Relaxed crystal structures

Pr2Er3Se6 (C2/m), relaxed in r2SCAN+rVV10:
{"group": "C2/m", "cell": {"a": 7.049, "b": 12.193, "c": 7.165, "beta": 109.19}, "sites": [["Pr", "4g", 0, 0.1653, 0], ["Er", "2c", 0, 0, 0.5], ["Er", "4h", 0, 0.334, 0.5], ["Se", "4i", 0.263, 0, 0.2617], ["Se", "8j", 0.2489, 0.163, 0.735]]}

Ho2Sc3Se6 (C2/m), relaxed in r2SCAN+rVV10:
{"group": "C2/m", "cell": {"a": 6.736, "b": 11.654, "c": 6.813, "beta": 109.29}, "sites": [["Ho", "4g", 0, 0.1659, 0], ["Sc", "2c", 0, 0, 0.5], ["Sc", "4h", 0, 0.3336, 0.5], ["Se", "4i", 0.2599, 0, 0.2565], ["Se", "8j", 0.2497, 0.3365, 0.2588]]}

Sc5Se6 (C2/m), relaxed in r2SCAN+rVV10:
{"group": "C2/m", "cell": {"a": 6.628, "b": 11.458, "c": 6.622, "beta": 109.53}, "sites": [["Sc", "4g", 0, 0.1649, 0], ["Sc", "2c", 0, 0, 0.5], ["Sc", "4h", 0, 0.3346, 0.5], ["Se", "4i", 0.2534, 0, 0.2456], ["Se", "8j", 0.2474, 0.3349, 0.248]]}

Ca2Er3Te6 (C2/m), relaxed in r2SCAN+rVV10:
{"group": "C2/m", "cell": {"a": 7.487, "b": 12.958, "c": 7.661, "beta": 109.09}, "sites": [["Ca", "4g", 0, 0.1662, 0], ["Er", "2c", 0, 0, 0.5], ["Er", "4h", 0, 0.3317, 0.5], ["Te", "4i", 0.2568, 0, 0.2579], ["Te", "8j", 0.2504, 0.1644, 0.7438]]}

CaErTe2 (R-3m), relaxed in r2SCAN+rVV10:
{"group": "R-3m", "cell": {"a": 4.346, "c": 21.669}, "sites": [["Ca", "3a", 0, 0, 0], ["Er", "3b", 0, 0, 0.5], ["Te", "6c", 0, 0, 0.2475]]}

Sr2Ho3Se6 (C2/m), relaxed in r2SCAN+rVV10:
{"group": "C2/m", "cell": {"a": 7.103, "b": 12.291, "c": 7.465, "beta": 108.46}, "sites": [["Sr", "4g", 0, 0.167, 0], ["Ho", "2c", 0, 0, 0.5], ["Ho", "4h", 0, 0.3341, 0.5], ["Se", "4i", 0.2587, 0, 0.2723], ["Se", "8j", 0.2426, 0.166, 0.7267]]}

Sc5As2Se4 (C2/m), relaxed in r2SCAN+rVV10:
{"group": "C2/m", "cell": {"a": 6.665, "b": 11.539, "c": 6.654, "beta": 110.03}, "sites": [["Sc", "4g", 0, 0.1601, 0], ["Sc", "2c", 0, 0, 0.5], ["Sc", "4h", 0, 0.3396, 0.5], ["As", "4i", 0.2492, 0, 0.2501], ["Se", "8j", 0.2497, 0.3317, 0.2491]]}
